Relaxed structures: Fm-3m ThGe(100) on Ia-3 AgSbF6(100)

5 cells of ThGe(100) on 1 of AgSbF6(100), with [031] along [001]; the film is strained by −0.2% and −0.2% in the plane and +0.2% along its normal. The learned potential PET-MAD placed the film on the substrate, for up to three pairs of terminations. DFT then relaxed up to 6 Å on each side of the interface, with the rest of the substrate held and the rest of the film rigid, and the same atoms of each slab alone.

The interface (16 Ag, 96 F, 20 Ge, 16 Sb and 20 Th atoms), relaxed in r2SCAN+rVV10:
168
Lattice="9.5874 0 0 0 9.5874 0 0 0 43.2" pbc="T T F"
F 8.573 4.522 7.041
F 5.803 5.048 7.027
F 3.6 0.522 7.116
Ag 7.085 2.76 7.075
Ag 7.288 6.815 7.104
F 1.197 9.054 7.121
F 9.157 1.594 7.344
F 5.216 7.994 7.325
F 4.161 3.137 7.525
F 0.634 6.43 7.52
F 6.161 0.838 7.746
F 8.225 8.738 7.751
F 1.476 3.79 7.851
F 3.311 5.788 7.859
Sb 0.107 0.149 8.469
Sb 4.628 4.653 8.531
Sb 0.164 4.925 8.536
Sb 4.688 9.434 8.463
F 1.503 1.18 9.234
F 6.129 3.644 9.212
F 8.264 5.944 9.233
F 3.296 8.403 9.233
F 8.998 3.462 9.503
F 5.382 6.12 9.495
F 4.327 1.299 9.648
F 0.467 8.282 9.648
F 8.48 0.787 9.808
F 5.905 8.799 9.8
F 1.195 5.427 10.044
F 3.61 4.159 10.051
Ag 7.347 2.514 11.042
Ag 7.018 7.061 11.047
Ag 2.613 2.215 11.092
Ag 2.176 7.374 11.095
F 1.093 0.587 11.95
F 5.887 4.206 11.95
F 8.494 5.381 11.95
F 3.7 9 11.95
F 5.381 1.442 12.298
F 0.587 3.352 12.298
F 4.206 6.236 12.298
F 9 8.146 12.298
F 8.146 1.093 12.805
F 3.352 3.7 12.805
F 1.442 5.887 12.805
F 6.236 8.494 12.805
Sb 0 0 13.392
Sb 4.794 0 13.392
Sb 0 4.794 13.392
Sb 4.794 4.794 13.392
F 3.352 1.093 13.979
F 8.146 3.7 13.979
F 6.236 5.887 13.979
F 1.442 8.494 13.979
F 0.587 1.442 14.485
F 5.381 3.352 14.485
F 9 6.236 14.485
F 4.207 8.146 14.485
F 5.887 0.587 14.834
F 1.093 4.207 14.834
F 3.7 5.381 14.834
F 8.494 9 14.834
Ag 2.397 2.397 15.789
Ag 7.191 2.397 15.789
Ag 2.397 7.191 15.789
Ag 7.191 7.191 15.789
F 3.7 0.587 16.744
F 8.494 4.206 16.744
F 5.887 5.381 16.744
F 1.093 9 16.744
F 9 1.442 17.092
F 4.207 3.352 17.092
F 0.587 6.236 17.092
F 5.381 8.146 17.092
F 6.236 1.093 17.598
F 1.442 3.7 17.598
F 3.352 5.887 17.598
F 8.146 8.494 17.598
Sb 0 0 18.186
Sb 4.794 0 18.186
Sb 0 4.794 18.186
Sb 4.794 4.794 18.186
F 1.442 1.093 18.773
F 6.236 3.7 18.773
F 8.146 5.887 18.773
F 3.352 8.494 18.773
F 4.206 1.442 19.279
F 9 3.352 19.279
F 5.381 6.236 19.279
F 0.587 8.146 19.279
F 8.494 0.587 19.627
F 3.7 4.207 19.627
F 1.093 5.381 19.627
F 5.887 9 19.627
Ag 2.539 7.007 20.474
Ag 2.439 2.416 20.614
Ag 7.239 2.412 20.553
Ag 7.169 7.2 20.566
F 3.808 8.764 21.517
F 0.66 1.138 21.618
F 5.364 1.466 21.625
F 8.547 5.576 21.723
F 6.201 4.236 21.835
F 8.859 8.35 21.787
F 4.354 6.211 21.927
F 0.945 3.682 22.027
F 6.286 8.6 22.527
F 7.836 1.206 22.706
F 3.721 3.646 22.698
F 1.413 6.262 22.682
Sb 4.79 0.125 22.837
Sb 9.376 0.142 22.977
F 3.159 1.138 23.005
Sb 0.061 4.949 23.145
Sb 5.051 4.951 23.172
F 1.45 8.811 23.172
F 8.37 3.672 23.69
F 6.353 6.185 23.773
F 5.545 1.069 24.313
F 4.214 8.515 24.303
F 0.416 1.369 24.406
F 5.723 3.697 24.542
F 3.721 5.525 24.47
F 8.916 6.226 24.458
F 8.609 8.801 24.472
F 1.327 4.476 24.588
Ag 2.934 2.511 24.831
Ag 2.012 7.368 24.873
Th 8.119 6.943 26.81
Th 6.212 3.093 26.929
Th 0.398 1.227 26.975
Th 2.377 5.001 27.003
Th 4.323 8.812 26.972
Ge 7.145 0.231 27.091
Ge 9.036 4.057 27.11
Ge 5.288 5.993 27.112
Ge 3.316 2.104 27.193
Ge 1.408 7.921 27.17
Ge 0.446 1.183 30.04
Ge 6.196 3.097 30.034
Ge 2.366 5.017 30.045
Ge 8.127 6.939 30.002
Ge 4.283 8.85 30.037
Th 7.16 0.217 30.057
Th 3.328 2.141 30.086
Th 9.07 4.068 30.06
Th 5.253 5.974 30.061
Th 1.4 7.893 30.074
Ge 7.156 0.221 33.086
Th 0.448 1.182 33.067
Ge 3.321 2.139 33.086
Th 6.2 3.1 33.067
Ge 9.074 4.056 33.086
Th 2.365 5.017 33.067
Ge 5.239 5.974 33.086
Th 8.118 6.935 33.067
Ge 1.404 7.891 33.086
Th 4.283 8.852 33.067
Th 7.165 0.225 36.017
Th 3.329 2.142 36.017
Th 9.082 4.059 36.017
Th 5.247 5.977 36.017
Th 1.412 7.894 36.017
Ge 0.456 1.183 36.191
Ge 6.208 3.1 36.191
Ge 2.373 5.018 36.191
Ge 8.126 6.935 36.191
Ge 4.291 8.853 36.191

The slab of Ia-3 AgSbF6(100) alone (16 Ag, 96 F and 16 Sb atoms), relaxed in r2SCAN+rVV10:
128
Lattice="9.5874 0 0 0 9.5874 0 0 0 30.72" pbc="T T F"
Ag 7.085 2.76 6.642
F 8.573 4.522 6.608
F 5.803 5.048 6.594
F 3.6 0.522 6.683
Ag 7.288 6.815 6.671
F 1.197 9.054 6.688
F 9.157 1.594 6.911
F 5.216 7.994 6.892
F 4.161 3.137 7.092
F 0.634 6.43 7.087
F 6.161 0.838 7.313
F 8.225 8.738 7.318
F 1.476 3.79 7.418
F 3.311 5.788 7.426
Sb 0.107 0.149 8.036
Sb 4.688 9.434 8.03
Sb 4.628 4.653 8.098
Sb 0.164 4.925 8.103
F 1.503 1.18 8.801
F 6.129 3.644 8.779
F 8.264 5.944 8.8
F 3.296 8.403 8.8
F 8.998 3.462 9.07
F 5.382 6.12 9.062
F 4.327 1.299 9.215
F 0.467 8.282 9.215
F 8.48 0.787 9.375
F 5.905 8.799 9.367
F 3.61 4.159 9.618
F 1.195 5.427 9.611
Ag 7.347 2.514 10.609
Ag 7.018 7.061 10.614
Ag 2.613 2.215 10.659
Ag 2.176 7.374 10.662
F 1.093 0.587 11.517
F 5.887 4.206 11.517
F 8.494 5.381 11.517
F 3.7 9 11.517
F 5.381 1.442 11.865
F 0.587 3.352 11.865
F 4.206 6.236 11.865
F 9 8.146 11.865
F 8.146 1.093 12.371
F 3.352 3.7 12.371
F 1.442 5.887 12.371
F 6.236 8.494 12.371
Sb 0 0 12.959
Sb 4.794 0 12.959
Sb 0 4.794 12.959
Sb 4.794 4.794 12.959
F 3.352 1.093 13.546
F 8.146 3.7 13.546
F 6.236 5.887 13.546
F 1.442 8.494 13.546
F 0.587 1.442 14.052
F 5.381 3.352 14.052
F 9 6.236 14.052
F 4.207 8.146 14.052
F 5.887 0.587 14.4
F 1.093 4.207 14.4
F 3.7 5.381 14.4
F 8.494 9 14.4
Ag 2.397 2.397 15.356
Ag 7.191 2.397 15.356
Ag 2.397 7.191 15.356
Ag 7.191 7.191 15.356
F 3.7 0.587 16.311
F 8.494 4.206 16.311
F 5.887 5.381 16.311
F 1.093 9 16.311
F 9 1.442 16.659
F 4.207 3.352 16.659
F 0.587 6.236 16.659
F 5.381 8.146 16.659
F 6.236 1.093 17.165
F 1.442 3.7 17.165
F 3.352 5.887 17.165
F 8.146 8.494 17.165
Sb 0 0 17.752
Sb 4.794 0 17.752
Sb 0 4.794 17.752
Sb 4.794 4.794 17.752
F 1.442 1.093 18.34
F 6.236 3.7 18.34
F 8.146 5.887 18.34
F 3.352 8.494 18.34
F 4.206 1.442 18.846
F 9 3.352 18.846
F 5.381 6.236 18.846
F 0.587 8.146 18.846
F 8.494 0.587 19.194
F 3.7 4.207 19.194
F 1.093 5.381 19.194
F 5.887 9 19.194
Ag 6.976 2.214 20.06
Ag 2.234 2.526 20.089
Ag 2.533 7.083 20.104
Ag 7.382 7.354 20.07
F 5.96 4.157 21.098
F 8.415 5.424 21.105
F 1.109 0.783 21.331
F 3.675 8.806 21.345
F 5.256 1.289 21.509
F 9.11 8.302 21.498
F 4.189 6.112 21.642
F 0.599 3.475 21.659
F 8.1 1.196 21.932
F 3.453 3.625 21.935
F 1.331 5.963 21.945
F 6.275 8.399 21.936
Sb 4.936 4.655 22.608
Sb 9.435 4.933 22.621
Sb 9.496 0.158 22.678
Sb 4.879 9.432 22.689
F 8.11 3.805 23.279
F 6.264 5.784 23.262
F 3.417 0.845 23.406
F 1.372 8.737 23.382
F 5.422 3.157 23.618
F 8.947 6.435 23.623
F 0.452 1.599 23.798
F 4.342 7.984 23.806
F 5.965 0.513 24.039
F 8.415 9.077 24.032
Ag 2.529 2.777 24.117
F 1.004 4.527 24.126
F 3.781 5.067 24.113
Ag 2.259 6.817 24.125

The strained slab of Fm-3m ThGe(100) alone (20 Ge and 20 Th atoms), relaxed in r2SCAN+rVV10:
40
Lattice="9.5874 0 0 0 9.5874 0 0 0 22.4" pbc="T T F"
Ge 7.157 0.221 6.61
Ge 3.322 2.138 6.61
Ge 9.075 4.056 6.61
Ge 5.24 5.973 6.61
Ge 1.405 7.891 6.61
Th 0.446 1.179 6.741
Th 6.199 3.097 6.741
Th 2.364 5.014 6.741
Th 8.116 6.932 6.741
Th 4.281 8.849 6.741
Th 7.158 0.221 9.669
Ge 0.447 1.179 9.684
Th 3.323 2.138 9.669
Ge 6.199 3.097 9.684
Th 9.076 4.056 9.669
Ge 2.364 5.014 9.684
Th 5.241 5.973 9.669
Ge 8.117 6.932 9.684
Th 1.406 7.89 9.669
Ge 4.282 8.849 9.684
Ge 7.157 0.218 12.709
Th 0.449 1.179 12.69
Ge 3.322 2.136 12.709
Th 6.201 3.097 12.69
Ge 9.074 4.053 12.709
Th 2.366 5.014 12.69
Ge 5.239 5.971 12.709
Th 8.118 6.932 12.69
Ge 1.404 7.888 12.709
Th 4.283 8.849 12.69
Th 7.165 0.222 15.64
Th 3.33 2.139 15.64
Th 9.082 4.056 15.64
Th 5.247 5.974 15.64
Th 1.413 7.891 15.64
Ge 0.457 1.18 15.814
Ge 6.209 3.097 15.814
Ge 2.374 5.015 15.814
Ge 8.127 6.932 15.814
Ge 4.292 8.85 15.814
